Relaxed surfaces of Lu3AlN (Pm-3m)

Miller indices refer to the conventional cell with roughly a = 4.6 Å. A slab's termination, or an adsorbate's site, needn't be the most stable one. Unless it was free, the lattice is the bulk crystal's, which may come from another functional.

A (100) slab (3 Al, 9 Lu and 3 N atoms), relaxed in r2SCAN with the first 5 atoms held:
15
Lattice="4.6081 0 0 0 4.6081 0 0 0 26.7602" pbc="T T F"
Al 0 0 12.228
Lu 2.304 2.304 12.228
Lu 2.304 0 14.532
Lu 0 2.304 14.532
N 2.304 2.304 14.532
Lu 2.304 2.304 7.615
Al 0 0 7.879
Lu 2.304 0 9.895
Lu 0 2.304 9.895
N 2.304 2.304 9.893
Lu 2.304 2.304 16.848
Al 0 0 16.856
N 2.304 2.304 19.109
Lu 2.304 0 19.222
Lu 0 2.304 19.222

A (110) slab (5 Al, 15 Lu and 5 N atoms), relaxed in r2SCAN:
25
Lattice="4.6081 0 0 0 6.5168 0 0 0 31.532" pbc="T T F"
Lu 2.304 1.844 7.874
Lu 0 6.404 9.117
N 2.304 0.117 9.207
Al 0 3.111 9.429
Lu 2.304 4.722 10.64
Lu 2.304 1.506 11.002
Lu 0 3.286 12.525
N 2.304 3.279 12.505
Al 0 6.506 12.512
Lu 2.304 4.957 14.08
Lu 2.304 1.697 14.179
Lu 0 0.021 15.766
N 2.304 0.024 15.766
Al 0 3.296 15.766
Lu 2.304 1.697 17.353
Lu 2.304 4.957 17.452
Lu 0 3.286 19.007
N 2.304 3.279 19.027
Al 0 6.506 19.02
Lu 2.304 1.506 20.53
Lu 2.304 4.722 20.892
Al 0 3.111 22.103
N 2.304 0.117 22.325
Lu 0 6.404 22.415
Lu 2.304 1.844 23.658

A (211) slab (6 Al, 18 Lu and 6 N atoms), relaxed in r2SCAN:
30
Lattice="6.5168 0 0 0 7.9814 0 0 0 26.5275" pbc="T T F"
Lu 5.103 7.753 7.699
Lu 3.155 2.515 8.599
Al 6.366 2.502 8.7
N 6.46 6.592 8.715
Lu 1.793 5.469 9.089
Lu 5.046 5.091 9.511
N 3.185 3.945 10.343
Lu 0.119 7.94 10.467
Al 3.356 7.939 10.455
Lu 1.416 2.821 11.298
Lu 4.724 2.518 11.467
Lu 3.197 5.346 12.22
N 6.516 1.34 12.373
Al 6.45 5.286 12.357
Lu 1.783 0.144 13.211
Lu 5.041 7.838 13.317
Al 3.191 2.695 14.17
N 3.258 6.641 14.154
Lu 6.456 2.635 14.307
Lu 1.466 5.464 15.061
Lu 4.674 5.16 15.23
Al 0.098 0.042 16.072
Lu 3.378 0.042 16.061
N 6.443 4.036 16.184
Lu 1.788 2.89 17.017
Lu 5.052 2.513 17.438
N 3.201 1.389 17.812
Al 3.107 5.479 17.827
Lu 6.413 5.467 17.928
Lu 1.844 0.229 18.828

A (210) slab (12 Al, 36 Lu and 12 N atoms), relaxed in r2SCAN:
60
Lattice="9.2162 0 0 0 10.304 0 0 0 27.6048" pbc="T T F"
Lu 2.259 0.959 7.643
Al 9.189 6.115 7.91
Lu 9.066 9.239 8.394
Lu 2.226 4.159 8.644
Lu 4.717 9.396 8.635
Lu 7.032 3.97 8.687
N 2.305 9.406 8.66
N 6.901 9.215 8.806
Lu 2.246 7.252 9.482
Lu 6.932 7.161 9.563
Al 4.524 2.088 9.735
Al 0.094 2.079 9.821
Lu 6.992 0.112 10.618
N 6.9 5.072 10.643
Lu 0.009 5.144 10.741
Lu 4.602 5.113 10.69
N 2.315 5.159 10.664
Lu 2.243 10.282 10.743
Al 0.003 8.242 11.74
Al 4.612 8.265 11.693
Lu 2.31 3.088 11.768
Lu 6.921 3.087 11.801
Lu 2.314 6.248 12.694
Lu 6.912 6.191 12.716
N 2.312 1.033 12.825
Lu 4.612 1.012 12.768
N 6.923 1.035 12.805
Lu 0.012 1.037 12.852
Lu 6.922 9.257 13.738
Al 0.007 4.122 13.822
Al 4.615 4.121 13.783
Lu 2.314 9.29 13.867
Lu 0.004 7.231 14.837
N 2.315 7.208 14.8
Lu 4.621 7.206 14.752
N 6.92 7.21 14.78
Lu 6.922 1.995 14.91
Lu 2.304 2.052 14.888
Lu 2.313 5.156 15.803
Lu 6.918 5.155 15.837
Al 4.611 0.002 15.865
Al 0.004 10.282 15.912
Lu 4.617 3.099 16.864
N 6.923 3.084 16.941
Lu 9.21 3.13 16.914
Lu 6.851 8.265 16.862
N 2.292 3.172 16.962
Lu 2.384 8.131 16.987
Al 4.702 6.164 17.784
Al 9.132 6.155 17.869
Lu 2.324 1.082 18.042
Lu 6.854 0.991 18.123
N 2.293 9.332 18.798
Lu 2.424 4.273 18.918
N 6.913 9.141 18.945
Lu 6.834 4.084 18.96
Lu 0.109 9.151 18.97
Lu 4.458 9.308 19.211
Al 4.581 2.129 19.695
Lu 6.867 7.284 19.962
